Relaxed point defects in ZnSnIn2P4 (I-4)

Each is one defect in a periodic cell, named by the atoms that it adds and removes. Nearby atoms may have rearranged, and its site needn't be the most stable one. Unless it was free, the lattice is the bulk crystal's, which may come from another functional.

One interstitial Sn atom (In12P24Sn7Zn6, charge +4), loosely relaxed in r2SCAN:
49
Lattice="2.8925 -8.6775 -5.7662 2.8925 8.6775 -5.7662 8.6775 -2.8925 5.7662" pbc="T T T"
Sn 6.086 -2.878 -8.614
In 8.668 0.003 -8.643
P 10.109 -1.529 -7.188
P 7.292 1.547 -7.169
P 4.283 4.296 -7.154
P 7.379 -4.325 -7.06
P 4.393 -1.514 -7.146
Zn 8.643 -2.756 -5.864
Zn 2.992 2.826 -5.889
In 5.744 -5.802 -5.776
Zn 8.647 2.884 -5.77
Zn 2.897 8.632 -5.749
Zn 2.889 -2.898 -5.608
In 11.47 -0.092 -5.639
In 5.874 0.159 -5.629
P 7.26 -7.345 -4.46
P 4.27 -4.299 -4.386
P 7.329 -1.507 -4.39
P 13.181 -1.469 -4.42
P 4.203 1.544 -4.352
P 10.025 1.534 -4.395
P 7.309 4.261 -4.405
P 4.326 7.3 -4.437
P 10.078 -4.336 -4.292
Sn 8.392 -5.814 -2.892
Sn 11.581 -5.772 -2.862
Sn 2.899 -5.746 -2.86
In 5.759 -2.86 -2.907
Sn 2.884 -0.02 -2.885
Sn 8.676 0.021 -2.909
In 5.812 2.892 -2.901
In 11.636 -2.618 -2.83
P 10.091 -7.169 -1.423
P 7.082 -4.394 -1.364
P 4.4 -1.349 -1.415
P 7.135 1.307 -1.411
P 10.229 4.468 -1.433
P 10.112 -1.312 -1.336
P 1.401 1.297 -1.347
In 8.681 2.901 -0.287
In 2.949 -2.896 -0.032
In 8.646 -2.927 -0.025
Zn 5.759 -0.016 -0.028
P 7.083 -1.434 1.299
P 10.189 -4.366 1.357
P 10.185 1.455 1.5
Sn 5.778 -2.924 2.835
In 8.695 -5.784 2.85
In 8.609 -0.286 2.897

One interstitial Sn atom (In12P24Sn7Zn6, charge +2), loosely relaxed in r2SCAN:
49
Lattice="2.8925 -8.6775 -5.7662 2.8925 8.6775 -5.7662 8.6775 -2.8925 5.7662" pbc="T T T"
Sn 5.883 -2.806 -8.556
P 7.28 1.543 -7.155
P 4.295 4.267 -7.155
P 7.318 -4.255 -7.117
P 4.28 -1.529 -7.132
P 10.037 -1.518 -7.113
Zn 8.667 -2.872 -5.759
In 5.761 0.04 -5.796
Zn 2.963 2.909 -5.793
Zn 2.918 -8.679 -5.745
In 5.817 -5.775 -5.733
Zn 2.933 -2.899 -5.743
P 7.246 -1.523 -4.452
P 10.065 1.541 -4.453
P 7.338 -7.285 -4.373
P 4.266 -4.293 -4.386
P 10.003 -4.246 -4.363
P 13.136 -1.484 -4.42
P 4.203 1.488 -4.41
P 7.305 4.272 -4.427
P 4.28 7.313 -4.374
Sn 8.668 -0.002 -3.103
In 11.685 -2.96 -2.978
In 5.677 2.973 -2.999
In 5.793 -8.656 -2.871
Sn 2.9 -5.777 -2.887
Sn 8.692 -5.798 -2.881
In 5.771 -2.89 -2.892
Sn 2.891 0.002 -2.876
In 11.565 2.872 -2.877
Sn 8.565 5.706 -2.802
P 10.209 -1.432 -1.496
P 7.142 1.436 -1.498
P 7.142 -4.46 -1.426
P 4.395 -1.365 -1.401
P 10.22 4.453 -1.391
P 10.167 -7.099 -1.319
P 1.45 1.326 -1.313
In 8.684 -8.689 -0.007
Zn 5.766 -5.786 -0.032
In 8.676 -3.108 0.012
In 2.889 -2.867 -0.001
Zn 5.695 0.001 -0.01
Sn 8.669 -0.013 0.045
In 8.68 3.068 0.011
P 10.254 -4.446 1.417
P 7.106 -1.484 1.487
P 10.249 1.475 1.484
In 8.689 -0.007 3.122

One interstitial Sn atom (In12P24Sn7Zn6, charge +3, atomic moments summing to 0.6 μB), loosely relaxed in r2SCAN:
49
Lattice="2.8925 -8.6775 -5.7662 2.8925 8.6775 -5.7662 8.6775 -2.8925 5.7662" pbc="T T T"
Sn 6.05 -2.882 -8.623
In 8.672 0.005 -8.647
P 10.084 -1.538 -7.181
P 7.304 1.553 -7.163
P 4.284 4.277 -7.152
P 7.364 -4.307 -7.077
P 4.392 -1.493 -7.12
In 5.748 -5.788 -5.78
Zn 8.663 -2.803 -5.823
Zn 2.971 2.852 -5.832
Zn 8.649 2.887 -5.753
Zn 2.893 8.644 -5.755
In 11.472 -0.079 -5.668
In 5.883 0.12 -5.66
Zn 2.889 -2.894 -5.641
P 7.265 -7.326 -4.449
P 4.267 -4.291 -4.384
P 7.341 -1.512 -4.384
P 13.162 -1.474 -4.416
P 4.226 1.521 -4.369
P 10.019 1.523 -4.381
P 7.301 4.266 -4.399
P 4.315 7.303 -4.435
P 10.037 -4.289 -4.345
Sn 2.901 -5.756 -2.866
Sn 8.422 -5.794 -2.886
Sn 11.583 -5.784 -2.897
In 5.763 -2.859 -2.901
Sn 2.893 -0.018 -2.889
Sn 8.673 0.012 -2.892
In 5.794 2.891 -2.901
In 11.615 -2.652 -2.835
P 10.08 -7.185 -1.387
P 7.087 -4.392 -1.356
P 4.401 -1.347 -1.405
P 1.406 1.304 -1.355
P 7.131 1.317 -1.412
P 10.224 4.465 -1.437
P 10.132 -1.31 -1.33
In 8.685 2.897 -0.267
In 2.936 -2.896 -0.034
In 8.656 -2.919 -0.022
Zn 5.762 -0.006 -0.018
P 7.089 -1.429 1.311
P 10.192 -4.372 1.364
P 10.234 1.405 1.423
Sn 5.768 -2.913 2.843
In 8.697 -5.791 2.855
In 8.629 -0.252 2.887

One interstitial Sn atom (In12P24Sn7Zn6, charge +1, atomic moments summing to 0.5 μB), loosely relaxed in r2SCAN:
49
Lattice="2.8925 -8.6775 -5.7662 2.8925 8.6775 -5.7662 8.6775 -2.8925 5.7662" pbc="T T T"
Sn 5.881 -2.817 -8.579
P 4.283 4.255 -7.15
P 7.301 -4.224 -7.106
P 4.319 -1.559 -7.117
P 10.044 -1.528 -7.115
P 7.277 1.54 -7.147
In 5.773 0.028 -5.775
In 11.568 -0.014 -5.76
Zn 2.943 2.871 -5.803
Zn 8.655 2.883 -5.776
In 5.815 -5.776 -5.745
Zn 2.932 -2.906 -5.743
Zn 8.671 -2.865 -5.736
P 7.33 -7.271 -4.356
P 4.274 -4.292 -4.374
P 7.274 -1.5 -4.417
P 13.146 -1.491 -4.424
P 4.207 1.49 -4.411
P 10.044 1.517 -4.429
P 7.287 4.273 -4.423
P 4.291 7.322 -4.381
P 10.012 -4.232 -4.34
In 11.755 -3.011 -2.957
Sn 8.665 0.005 -2.986
In 5.617 3.028 -2.992
In 5.795 -8.658 -2.861
Sn 2.9 -5.78 -2.886
Sn 8.697 -5.786 -2.863
In 5.792 -2.883 -2.886
Sn 2.899 0.002 -2.875
In 11.544 2.864 -2.871
Sn 8.581 5.718 -2.831
P 10.319 -1.542 -1.504
P 7.004 1.543 -1.5
P 7.143 -4.456 -1.401
P 4.402 -1.363 -1.394
P 10.199 4.445 -1.384
P 10.175 -7.121 -1.328
P 1.441 1.337 -1.337
Sn 8.657 0 -0.097
In 8.728 -3.09 -0.007
In 2.887 -2.868 -0.011
Zn 0.031 -0.003 0.005
Zn 5.688 0.028 -0.005
In 8.617 3.059 -0.012
P 10.253 -4.461 1.434
P 10.229 1.466 1.449
P 7.128 -1.47 1.459
In 8.698 0.004 3.045

One interstitial In atom (In13P24Sn6Zn6, charge +3), loosely relaxed in r2SCAN:
49
Lattice="2.8925 -8.6775 -5.7662 2.8925 8.6775 -5.7662 8.6775 -2.8925 5.7662" pbc="T T T"
Sn 6.036 -2.882 -8.621
In 8.67 0.004 -8.647
P 10.088 -1.535 -7.181
P 7.3 1.549 -7.163
P 7.36 -4.312 -7.077
P 4.385 -1.509 -7.129
P 4.28 4.28 -7.148
In 5.748 -5.792 -5.772
Zn 8.671 -2.808 -5.829
Zn 2.954 2.859 -5.835
Zn 8.657 2.889 -5.763
Zn 2.895 8.643 -5.755
Zn 2.891 -2.895 -5.66
In 11.489 -0.079 -5.677
In 5.865 0.12 -5.665
P 7.27 -7.327 -4.445
P 4.259 -4.292 -4.385
P 7.334 -1.509 -4.393
P 13.16 -1.477 -4.415
P 4.221 1.528 -4.366
P 10.028 1.518 -4.392
P 7.309 4.263 -4.4
P 4.312 7.299 -4.431
P 10.046 -4.305 -4.328
Sn 2.896 -5.756 -2.863
Sn 8.434 -5.798 -2.883
In 11.581 -5.778 -2.905
In 5.761 -2.859 -2.905
Sn 2.889 -0.013 -2.888
Sn 8.677 0.01 -2.901
In 5.8 2.89 -2.899
In 11.619 -2.672 -2.836
P 10.093 -7.169 -1.397
P 7.094 -4.387 -1.36
P 4.398 -1.346 -1.405
P 1.4 1.309 -1.353
P 7.141 1.316 -1.41
P 10.221 4.463 -1.429
P 10.133 -1.317 -1.339
In 8.683 2.898 -0.248
In 2.937 -2.898 -0.028
In 8.656 -2.914 -0.015
Zn 5.765 -0.007 -0.019
P 7.093 -1.423 1.319
P 10.196 -4.373 1.361
P 10.215 1.424 1.445
Sn 5.772 -2.914 2.846
In 8.695 -5.789 2.854
In 8.627 -0.231 2.894

One interstitial In atom (In13P24Sn6Zn6, charge +1), relaxed in r2SCAN:
49
Lattice="2.8925 -8.6775 -5.7662 2.8925 8.6775 -5.7662 8.6775 -2.8925 5.7662" pbc="T T T"
Sn 5.891 -2.81 -8.557
P 7.283 1.549 -7.153
P 4.289 4.269 -7.156
P 7.334 -4.254 -7.116
P 4.292 -1.52 -7.135
P 10.022 -1.525 -7.091
Zn 2.932 -2.892 -5.752
In 5.759 0.042 -5.789
Zn 2.919 2.913 -5.806
In 5.821 -5.775 -5.746
Zn 8.664 -2.885 -5.732
P 7.349 -7.278 -4.375
P 4.27 -4.29 -4.389
P 10.027 -4.264 -4.369
P 7.247 -1.518 -4.437
P 13.149 -1.484 -4.434
P 4.181 1.493 -4.43
P 10.057 1.531 -4.443
P 7.285 4.269 -4.418
P 4.294 7.326 -4.364
Sn 8.664 -0.004 -3.059
In 11.691 -2.951 -2.982
In 5.668 2.949 -3
In 5.809 -8.65 -2.865
Sn 2.899 -5.774 -2.89
Sn 8.7 -5.787 -2.877
In 5.771 -2.889 -2.883
Sn 2.891 0.001 -2.886
In 11.556 2.881 -2.879
Sn 8.56 5.704 -2.795
P 10.226 -1.445 -1.516
P 7.12 1.443 -1.514
P 7.148 -4.454 -1.413
P 4.393 -1.357 -1.396
P 10.204 4.431 -1.372
P 10.175 -7.109 -1.331
P 1.444 1.332 -1.33
In 8.683 -8.687 -0.009
Zn 5.764 -5.778 -0.017
In 8.676 -3.051 0.009
In 2.888 -2.864 0.002
Zn 0.033 -0.009 0.008
Zn 5.732 0.004 -0.012
In 8.678 3.003 0.011
In 8.667 -0.017 0.051
P 10.241 -4.439 1.405
P 7.087 -1.492 1.501
P 10.268 1.48 1.497
In 8.69 -0.007 3.065

One interstitial In atom (In13P24Sn6Zn6, charge +2, atomic moments summing to 0.6 μB), relaxed in r2SCAN:
49
Lattice="2.8925 -8.6775 -5.7662 2.8925 8.6775 -5.7662 8.6775 -2.8925 5.7662" pbc="T T T"
Sn 5.998 -2.886 -8.631
In 8.67 0.007 -8.647
P 10.064 -1.543 -7.172
P 7.308 1.559 -7.158
P 4.288 4.265 -7.157
P 7.348 -4.293 -7.094
P 4.386 -1.488 -7.1
In 5.758 -5.786 -5.783
Zn 8.657 -2.825 -5.809
Zn 2.967 2.862 -5.814
Zn 8.659 2.892 -5.751
Zn 2.892 8.651 -5.759
Zn 2.891 -2.895 -5.675
In 11.481 -0.067 -5.69
In 5.876 0.094 -5.681
P 7.271 -7.319 -4.438
P 4.267 -4.289 -4.388
P 10.016 -4.268 -4.375
P 7.345 -1.505 -4.38
P 13.144 -1.484 -4.411
P 4.243 1.516 -4.376
P 10.017 1.513 -4.373
P 7.304 4.272 -4.396
P 4.304 7.3 -4.429
Sn 2.903 -5.764 -2.877
Sn 8.467 -5.788 -2.885
In 11.581 -5.783 -2.918
In 5.77 -2.863 -2.903
Sn 2.894 -0.01 -2.894
Sn 8.677 0.005 -2.878
In 5.789 2.894 -2.895
Sn 8.658 5.775 -2.91
In 11.607 -2.707 -2.84
P 10.081 -7.19 -1.367
P 7.103 -4.392 -1.357
P 4.399 -1.347 -1.405
P 1.403 1.314 -1.362
P 7.135 1.323 -1.408
P 10.214 4.459 -1.43
P 10.155 -1.318 -1.334
In 8.68 2.896 -0.22
In 2.926 -2.896 -0.032
In 8.665 -2.908 -0.017
Zn 5.765 -0.005 -0.013
P 7.099 -1.421 1.326
P 10.197 -4.379 1.366
P 10.245 1.381 1.385
In 8.694 -5.791 2.86
In 8.64 -0.197 2.885

P in place of one Zn atom (In12P25Sn6Zn5, charge +3), relaxed in r2SCAN:
48
Lattice="2.8925 -8.6775 -5.7662 2.8925 8.6775 -5.7662 8.6775 -2.8925 5.7662" pbc="T T T"
Sn 5.689 -2.905 -8.635
P 7.256 -4.24 -7.185
P 9.998 -1.543 -7.191
P 4.263 -1.527 -7.127
P 7.286 1.521 -7.102
P 4.299 4.185 -7.15
Zn 8.629 -2.897 -5.777
Zn 2.901 2.852 -5.755
In 5.791 -5.741 -5.704
In 5.757 -0.004 -5.724
P 13.161 -1.591 -4.483
P 4.174 7.347 -4.485
P 7.337 -7.273 -4.417
P 4.249 -4.251 -4.382
P 10.006 -4.281 -4.418
P 7.325 -1.492 -4.397
P 10.059 1.504 -4.364
P 7.333 4.281 -4.358
P 4.22 1.499 -4.334
In 5.788 -8.582 -2.898
Sn 2.984 -5.794 -2.88
Sn 8.656 -5.763 -2.883
In 11.531 -2.973 -2.882
In 5.821 -2.881 -2.886
Sn 2.904 -0.085 -2.885
Sn 8.688 -0.007 -2.888
In 5.782 2.89 -2.873
P 10.169 -7.121 -1.385
P 7.172 -4.42 -1.376
P 10.224 -1.353 -1.417
P 4.441 -1.342 -1.373
P 7.217 1.386 -1.397
P 1.309 1.286 -1.3
P 10.258 4.475 -1.304
In 8.62 -8.653 -0.099
In 2.958 -2.929 -0.093
Zn 5.811 -5.773 0.012
Zn 11.561 -5.793 -0.001
In 8.706 -2.891 -0.048
Zn 5.822 0.041 -0.017
P 11.565 5.778 -0.007
In 8.659 2.851 0.091
P 7.164 -1.392 1.332
P 10.207 -4.398 1.357
P 10.211 1.329 1.394
In 8.772 -5.824 2.865
Sn 5.782 -2.814 2.855
In 8.584 0.007 2.876

P in place of one In atom (In11P25Sn6Zn6, charge +1, atomic moments summing to 0.5 μB), loosely relaxed in r2SCAN:
48
Lattice="2.8925 -8.6775 -5.7662 2.8925 8.6775 -5.7662 8.6775 -2.8925 5.7662" pbc="T T T"
Sn 5.842 -2.871 -8.615
In 8.658 -0.034 -8.606
Sn 5.742 2.872 -8.633
P 7.317 -4.296 -7.159
P 4.27 4.265 -7.152
P 10.096 -1.526 -7.128
P 4.432 -1.391 -7.003
P 7.129 1.406 -7.032
In 5.795 -5.809 -5.766
Zn 8.706 -2.913 -5.79
Zn 2.937 -2.862 -5.714
P 5.788 0.002 -5.741
Zn 8.626 2.848 -5.741
P 7.239 -1.473 -4.501
P 4.316 1.412 -4.542
P 4.254 -4.328 -4.376
P 13.116 -1.514 -4.407
P 10.035 1.498 -4.394
P 7.315 4.297 -4.401
P 4.261 7.295 -4.391
P 7.296 -7.301 -4.349
P 10.053 -4.274 -4.342
Sn 8.677 -5.791 -2.87
In 5.762 -2.901 -2.905
In 11.593 -2.849 -2.851
Sn 2.905 -0.03 -2.928
Sn 8.641 0.007 -2.92
In 5.809 2.861 -2.938
In 11.552 2.901 -2.886
P 10.24 -7.1 -1.38
P 7.119 -4.466 -1.395
P 4.407 -1.351 -1.397
P 10.125 -1.364 -1.39
P 1.423 1.35 -1.415
P 7.16 1.354 -1.382
P 10.178 4.432 -1.38
In 8.715 -8.646 -0.005
In 2.896 -2.883 -0.017
In 8.624 -2.916 -0.009
Zn 0.022 -0.004 -0.025
Zn 5.77 0.002 0.018
Zn 11.547 0.009 -0.048
In 8.679 2.898 0.005
P 10.189 -4.4 1.359
P 7.14 -1.386 1.382
P 10.233 1.413 1.406
Sn 5.787 -2.888 2.884
In 8.688 0.001 2.877

Zn in place of one P atom (In12P23Sn6Zn7, charge +1), loosely relaxed in r2SCAN:
48
Lattice="2.8925 -8.6775 -5.7662 2.8925 8.6775 -5.7662 8.6775 -2.8925 5.7662" pbc="T T T"
Sn 5.8 -2.89 -8.668
In 8.661 -0.003 -8.6
P 7.301 -4.301 -7.16
P 4.272 -1.544 -7.168
P 10.091 -1.544 -7.151
P 4.321 4.284 -7.174
P 7.283 1.551 -7.135
In 5.751 -5.773 -5.763
Zn 8.737 -2.964 -5.834
Zn 2.89 -2.87 -5.752
In 5.793 -0.041 -5.817
P 7.32 -1.613 -4.549
P 4.224 1.458 -4.452
P 4.253 -4.253 -4.381
P 13.132 -1.508 -4.394
P 10.072 1.467 -4.443
P 7.38 4.272 -4.404
P 4.291 7.28 -4.387
P 7.27 -7.205 -4.302
P 10.028 -4.194 -4.289
Sn 8.582 -0.04 -3.078
In 5.674 2.98 -3.073
Sn 2.912 -5.78 -2.9
In 5.842 -2.888 -2.921
In 11.597 -2.824 -2.851
Sn 2.871 0.015 -2.88
In 11.538 2.881 -2.897
Sn 8.699 -5.734 -2.824
Sn 8.704 5.766 -2.846
P 10.209 -7.128 -1.376
P 7.181 -4.387 -1.355
P 4.479 -1.294 -1.411
P 10.143 -1.272 -1.422
P 1.378 1.339 -1.355
Zn 7.202 1.268 -1.32
P 10.139 4.355 -1.334
Zn 11.57 0.056 -0.069
In 8.725 -8.694 -0.025
Zn 5.839 -5.803 -0.021
In 2.939 -2.874 -0.019
In 8.717 -2.845 -0.031
Zn 11.561 5.737 0.005
In 8.562 2.904 0.15
Zn 5.57 -0.117 0.315
P 10.194 -4.378 1.383
P 7.188 -1.386 1.416
P 10.242 1.387 1.38
In 8.72 0.03 2.909

Zn in place of one P atom (In12P23Sn6Zn7, charge +3), relaxed in r2SCAN:
48
Lattice="2.8925 -8.6775 -5.7662 2.8925 8.6775 -5.7662 8.6775 -2.8925 5.7662" pbc="T T T"
Sn 5.818 -2.878 -8.661
In 8.651 0.011 -8.615
P 4.279 -1.546 -7.17
P 4.324 4.278 -7.178
P 7.294 -4.271 -7.124
P 10.066 -1.516 -7.144
P 7.286 1.556 -7.141
Zn 2.899 -8.675 -5.758
In 5.736 -5.778 -5.785
Zn 2.903 -2.877 -5.781
Zn 8.727 -2.92 -5.83
In 5.805 -0.028 -5.833
In 11.587 -0.02 -5.764
Zn 2.931 2.942 -5.825
In 5.794 5.769 -5.738
P 4.229 -4.28 -4.412
P 9.998 -4.268 -4.359
P 7.341 -1.535 -4.442
P 13.109 -1.508 -4.391
P 4.261 1.46 -4.405
P 10.04 1.504 -4.399
P 7.375 4.28 -4.398
P 4.278 7.301 -4.403
P 7.259 -7.22 -4.348
In 5.83 -2.976 -2.956
Sn 8.733 -0.048 -2.966
In 5.703 3.026 -3.009
Sn 2.907 -5.793 -2.901
In 11.585 -2.86 -2.879
Sn 2.797 0.028 -2.918
Sn 8.683 -5.794 -2.837
Sn 8.666 5.797 -2.847
Zn 6.184 0.413 -2.15
P 4.464 -1.291 -1.491
P 10.179 -7.136 -1.355
P 7.173 -4.427 -1.376
P 10.17 -1.334 -1.355
P 1.356 1.364 -1.378
P 10.221 4.433 -1.421
Zn 5.808 -5.803 -0.024
In 8.67 -2.901 -0.021
In 8.923 3.145 0.264
Zn 5.489 -0.223 0.372
P 10.203 -4.398 1.342
P 7.166 -1.409 1.401
P 10.244 1.339 1.397
In 8.699 -5.801 2.849
In 8.649 0.025 2.916

Zn in place of one P atom (In12P23Sn6Zn7, charge -1), loosely relaxed in r2SCAN:
48
Lattice="2.8925 -8.6775 -5.7662 2.8925 8.6775 -5.7662 8.6775 -2.8925 5.7662" pbc="T T T"
Sn 5.822 -2.876 -8.623
In 8.657 0.006 -8.598
P 10.107 -1.536 -7.163
P 4.284 4.267 -7.162
P 7.3 -4.225 -7.143
P 4.297 -1.53 -7.149
P 7.274 1.549 -7.119
In 5.753 -5.712 -5.789
Zn 8.742 -2.936 -5.784
In 5.798 -0.037 -5.751
In 5.825 5.715 -5.725
P 7.385 -1.539 -4.471
P 4.167 1.449 -4.486
P 10.105 1.468 -4.455
P 4.238 -4.237 -4.368
P 13.156 -1.508 -4.405
P 4.297 7.279 -4.387
P 7.232 -7.184 -4.308
P 10.1 -4.247 -4.348
P 7.287 4.167 -4.304
Sn 2.9 -5.773 -2.881
Sn 8.711 -5.719 -2.865
In 5.852 -2.852 -2.926
In 11.618 -2.869 -2.872
Sn 2.867 -0.009 -2.911
Sn 8.66 0.049 -2.928
In 11.536 2.895 -2.9
Sn 8.681 5.755 -2.905
In 5.591 2.703 -2.802
P 10.211 -1.342 -1.458
P 10.22 -7.129 -1.415
P 7.169 -4.394 -1.366
P 4.402 -1.359 -1.398
P 1.396 1.367 -1.392
P 10.169 4.412 -1.359
Zn 7.155 1.338 -1.346
In 8.702 -2.819 -0.06
Zn 11.538 0.008 -0.056
In 8.743 -8.686 -0.039
Zn 5.812 -5.786 0.022
Zn 11.561 -5.755 -0.001
Zn 0.034 -0.022 -0.017
Zn 5.522 0.008 0.149
In 8.651 2.791 0.058
P 7.131 -1.328 1.333
P 10.163 -4.378 1.358
P 10.31 1.413 1.404
In 8.723 0.036 2.839

Zn in place of one P atom (In12P23Sn6Zn7, charge -3), loosely relaxed in r2SCAN:
48
Lattice="2.8925 -8.6775 -5.7662 2.8925 8.6775 -5.7662 8.6775 -2.8925 5.7662" pbc="T T T"
Sn 5.798 -2.9 -8.622
In 8.673 0.001 -8.577
Sn 5.789 2.897 -8.638
P 7.316 -4.217 -7.167
P 4.247 4.229 -7.161
P 10.112 -1.562 -7.143
P 4.289 -1.521 -7.144
P 7.261 1.544 -7.104
In 5.824 -5.745 -5.796
Zn 8.702 -2.922 -5.758
In 5.764 5.765 -5.785
In 5.767 -0.012 -5.716
P 4.251 -4.269 -4.386
P 10.097 -4.277 -4.387
P 7.361 -1.518 -4.434
P 13.139 -1.504 -4.401
P 4.23 1.541 -4.429
P 10.071 1.472 -4.426
P 7.321 4.309 -4.404
P 4.28 7.292 -4.355
P 7.254 -7.286 -4.334
Sn 8.696 -5.753 -2.917
In 11.582 -2.889 -2.881
In 5.809 -2.836 -2.906
Sn 2.906 0.037 -2.917
Sn 8.58 0.086 -2.816
In 5.868 2.811 -2.807
P 10.205 -7.132 -1.419
P 7.169 -4.415 -1.402
P 4.338 -1.373 -1.391
P 10.193 -1.372 -1.447
P 1.407 1.402 -1.406
Zn 7.032 1.255 -1.251
P 10.258 4.405 -1.318
In 8.673 -2.838 -0.05
In 8.617 2.792 -0.12
In 8.71 -8.667 -0.024
Zn 5.805 -5.77 0.024
Zn 11.56 -5.762 -0.007
Zn 0.07 0.011 -0.006
Zn 11.51 -0.032 -0.024
Zn 5.659 -0.053 0.078
P 10.188 -4.367 1.359
P 7.106 -1.385 1.37
P 10.251 1.437 1.369
In 8.7 0.032 2.803
In 8.657 -5.786 2.861
Sn 5.859 -2.945 2.903

Zn in place of one P atom (In12P23Sn6Zn7, charge +2, atomic moments summing to 0.6 μB), relaxed in r2SCAN:
48
Lattice="2.8925 -8.6775 -5.7662 2.8925 8.6775 -5.7662 8.6775 -2.8925 5.7662" pbc="T T T"
Sn 5.778 -2.866 -8.683
In 8.658 0.001 -8.624
P 10.079 -1.526 -7.155
P 4.314 4.268 -7.166
P 7.266 -4.254 -7.142
P 4.277 -1.538 -7.147
P 7.293 1.554 -7.147
In 5.737 -5.775 -5.772
Zn 2.894 -2.875 -5.752
Zn 8.718 -2.925 -5.833
In 5.81 -0.014 -5.812
Zn 2.893 8.649 -5.758
P 7.326 -1.564 -4.478
P 4.247 -4.263 -4.386
P 13.123 -1.508 -4.395
P 4.25 1.468 -4.415
P 10.067 1.487 -4.417
P 7.373 4.273 -4.403
P 4.283 7.284 -4.401
P 7.28 -7.215 -4.344
P 10 -4.222 -4.328
Sn 8.715 -0.092 -3.026
In 5.645 3.049 -3.05
Sn 2.906 -5.782 -2.898
In 5.831 -2.913 -2.916
In 11.607 -2.863 -2.876
Sn 2.868 0.014 -2.881
Sn 8.684 5.786 -2.86
Sn 8.69 -5.765 -2.832
P 10.198 -7.128 -1.364
P 7.181 -4.407 -1.362
P 4.456 -1.324 -1.428
P 10.187 -1.329 -1.378
P 1.373 1.343 -1.37
P 10.17 4.396 -1.379
Zn 7.154 1.268 -1.334
In 8.716 -8.697 -0.019
Zn 5.826 -5.806 -0.02
In 2.923 -2.883 -0.024
In 8.702 -2.881 -0.016
Zn 11.592 0.042 -0.046
In 8.675 2.987 0.128
Zn 5.527 -0.183 0.299
P 10.208 -4.384 1.38
P 7.184 -1.384 1.4
P 10.221 1.367 1.372
In 8.682 -5.797 2.87
In 8.693 0.025 2.915

Zn in place of one P atom (In12P23Sn6Zn7, charge -2, atomic moments summing to 0.5 μB), relaxed in r2SCAN:
48
Lattice="2.8925 -8.6775 -5.7662 2.8925 8.6775 -5.7662 8.6775 -2.8925 5.7662" pbc="T T T"
Sn 5.807 -2.884 -8.621
In 8.667 0.004 -8.594
P 7.304 -4.213 -7.153
P 10.11 -1.545 -7.152
P 4.266 4.245 -7.159
P 4.291 -1.523 -7.145
P 7.272 1.543 -7.112
In 5.789 -5.729 -5.794
Zn 8.723 -2.927 -5.767
In 5.798 5.736 -5.754
In 5.783 -0.024 -5.732
P 7.372 -1.53 -4.451
P 4.203 1.498 -4.452
P 4.243 -4.257 -4.379
P 10.099 -4.26 -4.366
P 13.148 -1.504 -4.402
P 10.081 1.47 -4.43
P 7.3 4.231 -4.352
P 4.288 7.284 -4.373
P 7.249 -7.24 -4.334
Sn 2.899 -5.778 -2.874
Sn 8.704 -5.741 -2.897
In 11.599 -2.877 -2.876
In 5.828 -2.848 -2.918
Sn 2.886 0.014 -2.917
Sn 8.617 0.06 -2.865
In 11.545 2.895 -2.9
Sn 8.709 5.746 -2.888
In 5.725 2.761 -2.794
P 10.211 -7.133 -1.417
P 7.173 -4.406 -1.386
P 4.364 -1.372 -1.397
P 10.204 -1.358 -1.448
P 1.401 1.384 -1.401
Zn 7.092 1.293 -1.288
P 10.213 4.422 -1.347
In 8.689 -2.832 -0.053
In 8.724 -8.673 -0.025
Zn 5.811 -5.779 0.022
Zn 11.562 -5.761 -0.007
Zn 0.052 -0.003 -0.011
Zn 11.521 -0.012 -0.033
In 8.64 2.803 -0.043
Zn 5.605 -0.022 0.094
P 10.178 -4.377 1.36
P 7.118 -1.363 1.354
P 10.277 1.433 1.386
In 8.711 0.034 2.817

Zn in place of one Sn atom (In12P24Sn5Zn7, charge -2), relaxed in r2SCAN:
48
Lattice="2.8925 -8.6775 -5.7662 2.8925 8.6775 -5.7662 8.6775 -2.8925 5.7662" pbc="T T T"
Sn 5.782 -2.874 -8.651
In 8.633 0.048 -8.609
Zn 5.787 2.891 -8.644
P 10.073 -1.521 -7.153
P 7.222 1.612 -7.227
P 4.354 4.169 -7.226
P 7.279 -4.257 -7.15
P 4.281 -1.525 -7.141
Zn 8.682 -2.889 -5.773
In 5.839 0.046 -5.826
Zn 8.651 2.82 -5.8
Zn 2.928 2.945 -5.81
In 5.727 5.737 -5.817
In 5.732 -5.734 -5.716
Zn 2.951 -2.923 -5.725
Zn 14.412 -2.862 -5.719
In 11.621 -0.054 -5.715
P 7.309 -7.285 -4.395
P 10.041 -4.28 -4.377
P 7.304 -1.508 -4.392
P 4.247 1.497 -4.406
P 10.051 1.493 -4.387
P 7.319 4.274 -4.414
P 4.261 7.286 -4.393
P 4.168 -4.359 -4.31
P 13.19 -1.427 -4.311
Sn 8.672 -5.79 -2.877
In 5.731 -2.938 -2.936
In 11.632 -2.846 -2.93
Sn 2.893 0.003 -2.882
Sn 8.685 -0.013 -2.896
In 5.777 2.894 -2.903
Sn 8.662 5.771 -2.886
In 11.614 2.834 -2.84
P 10.18 -7.138 -1.365
P 7.161 -4.432 -1.381
P 4.39 -1.374 -1.383
P 10.188 -1.361 -1.383
P 1.391 1.353 -1.366
P 7.176 1.356 -1.39
P 10.191 4.426 -1.391
In 8.684 -2.905 -0.011
Zn 5.775 -0.004 -0.004
In 8.679 2.902 -0.005
P 10.213 -4.404 1.38
P 7.144 -1.399 1.381
P 10.208 1.387 1.378
In 8.676 0.001 2.9
